Relaxed crystal structures

Nd5Co2O12 (C2/m), relaxed in HSE06:
{"group": "C2/m", "cell": {"a": 12.491, "b": 5.876, "c": 7.488, "beta": 107.19}, "sites": [["Nd", "2a", 0, 0, 0], ["Nd", "4i", 0.3063, 0, 0.6623], ["Nd", "4i", 0.3097, 0, 0.1454], ["Co", "4h", 0, 0.2429, 0.5], ["O", "4i", 0.0009, 0, 0.6617], ["O", "4i", 0.4991, 0, 0.6638], ["O", "8j", 0.1543, 0.2497, 0.0801], ["O", "8j", 0.1516, 0.2561, 0.5738]]}

LaCoO3 (C2/c), relaxed in HSE06:
{"group": "C2/c", "cell": {"a": 9.382, "b": 5.448, "c": 5.379, "beta": 124.53}, "sites": [["La", "4e", 0, 0.246, 0.25], ["Co", "4c", 0.25, 0.25, 0], ["O", "4e", 0, 0.6828, 0.25], ["O", "8f", 0.214, 0.0019, 0.7045]]}

CoV2O6 (P-1), relaxed in HSE06:
{"group": "P-1", "cell": {"a": 4.826, "b": 7.203, "c": 8.945, "alpha": 102.3, "beta": 90.23, "gamma": 92.17}, "sites": [["Co", "1a", 0, 0, 0], ["Co", "2i", 0.0155, 0.0189, 0.6672], ["V", "2i", 0.1317, 0.5883, 0.7637], ["V", "2i", 0.4653, 0.7124, 0.1052], ["V", "2i", 0.468, 0.713, 0.4707], ["O", "2i", 0.1087, 0.8254, 0.8008], ["O", "2i", 0.1815, 0.8433, 0.1408], ["O", "2i", 0.1827, 0.8452, 0.4812], ["O", "2i", 0.1758, 0.5144, 0.2529], ["O", "2i", 0.3113, 0.5319, 0.5879], ["O", "2i", 0.3118, 0.534, 0.9219], ["O", "2i", 0.3341, 0.1694, 0.3983], ["O", "2i", 0.3376, 0.1676, 0.9844], ["O", "2i", 0.3673, 0.2275, 0.7024]]}

CoCrO4 (Cmcm), relaxed in HSE06:
{"group": "Cmcm", "cell": {"a": 5.48, "b": 8.305, "c": 6.358}, "sites": [["Co", "4a", 0, 0, 0], ["Cr", "4c", 0, 0.3569, 0.25], ["O", "8f", 0, 0.2448, 0.0473], ["O", "8g", 0.2519, 0.4713, 0.25]]}

CoAl2O4 (Fd-3m), relaxed in HSE06:
{"group": "Fd-3m", "origin": 2, "cell": {"a": 8.094}, "sites": [["Co", "8a", 0.125, 0.125, 0.125], ["Al", "16d", 0.5, 0.5, 0.5], ["O", "32e", 0.2645, 0.2645, 0.2645]]}

CoAs2O6 (P-31m), relaxed in HSE06:
{"group": "P-31m", "cell": {"a": 4.772, "c": 4.519}, "sites": [["Co", "1a", 0, 0, 0], ["As", "2d", "1/3", "2/3", 0.5], ["O", "6k", 0.3641, 0, 0.2785]]}

Co2SiO4 (Imma), relaxed in HSE06:
{"group": "Imma", "cell": {"a": 5.748, "b": 11.527, "c": 8.33}, "sites": [["Co", "4a", 0, 0, 0], ["Co", "4e", 0, 0.25, 0.0273], ["Co", "8g", 0.25, 0.6242, 0.25], ["Si", "8h", 0, 0.1213, 0.3838], ["O", "4e", 0, 0.25, 0.2858], ["O", "4e", 0, 0.25, 0.7824], ["O", "8h", 0, 0.0138, 0.2566], ["O", "16j", 0.2357, 0.1228, 0.4934]]}

Co2Mn3O8 (Pmn21), relaxed in HSE06:
{"group": "Pmn2_1", "cell": {"a": 5.711, "b": 4.887, "c": 9.371}, "sites": [["Co", "2a", 0, 0.1687, 0], ["Co", "2a", 0, 0.171, 0.3972], ["Mn", "2a", 0, 0.8257, 0.6838], ["Mn", "4b", 0.2404, 0.6642, 0.1857], ["O", "2a", 0, 0.1597, 0.7906], ["O", "2a", 0, 0.4962, 0.5802], ["O", "2a", 0, 0.5381, 0.0741], ["O", "2a", 0, 0.8074, 0.2921], ["O", "4b", 0.2212, 0.0185, 0.5683], ["O", "4b", 0.2366, 0.6571, 0.7875]]}

Sr3Co2O6 (R-3c), relaxed in HSE06:
{"group": "R-3c", "cell": {"a": 9.514, "c": 10.571}, "sites": [["Sr", "18e", 0.3687, 0, 0.25], ["Co", "6a", 0, 0, 0.25], ["Co", "6b", 0, 0, 0], ["O", "36f", 0.0218, 0.1663, 0.3849]]}
